Relaxed point defects in Sc2Co3Ga (P63/mmc)

Each is one defect in a periodic cell, named by the atoms that it adds and removes. Nearby atoms may have rearranged, and its site needn't be the most stable one. Unless it was free, the lattice is the bulk crystal's, which may come from another functional.

One interstitial H atom (Co18Ga6HSc12, net moment 23.5 μB), relaxed in r2SCAN with the lattice free:
37
Lattice="0 0 8.2625 0.001 8.5782 0 -7.4294 4.2882 0" pbc="T T T"
Sc -4.948 5.717 0.514
Sc 0 5.727 0.514
Sc -2.491 10.002 0.52
Co -3.766 3.549 2.009
Co -1.192 3.551 2.009
Co -7.428 5.774 2.009
Co -2.48 5.771 2.009
Co -6.236 7.839 2.009
Co -3.671 7.837 2.009
Co -1.287 7.836 2.009
Co -4.955 10.062 2.009
Co -6.15 12.126 2.009
Sc -4.948 5.717 3.503
Sc 0 5.727 3.503
Sc -2.491 10.002 3.497
Ga -0.002 0.01 4.07
Ga -2.471 4.287 4.07
Ga -4.956 8.578 4.072
Sc -4.951 2.862 4.647
Sc -7.402 7.166 4.603
Sc -2.475 7.152 4.647
H -1.061 2.249 6.14
Co -2.583 2.829 6.14
Co -6.126 5.009 6.14
Co -3.758 5.027 6.14
Co -1.203 5.062 6.14
Co -4.958 7.088 6.14
Co -0.003 7.103 6.14
Co -1.319 9.219 6.14
Co -6.248 9.321 6.14
Co -3.694 9.307 6.14
Sc -4.951 2.862 7.633
Sc -2.475 7.152 7.633
Sc -7.402 7.166 7.677
Ga -0.002 0.01 8.21
Ga -2.471 4.287 8.21
Ga -4.956 8.578 8.208
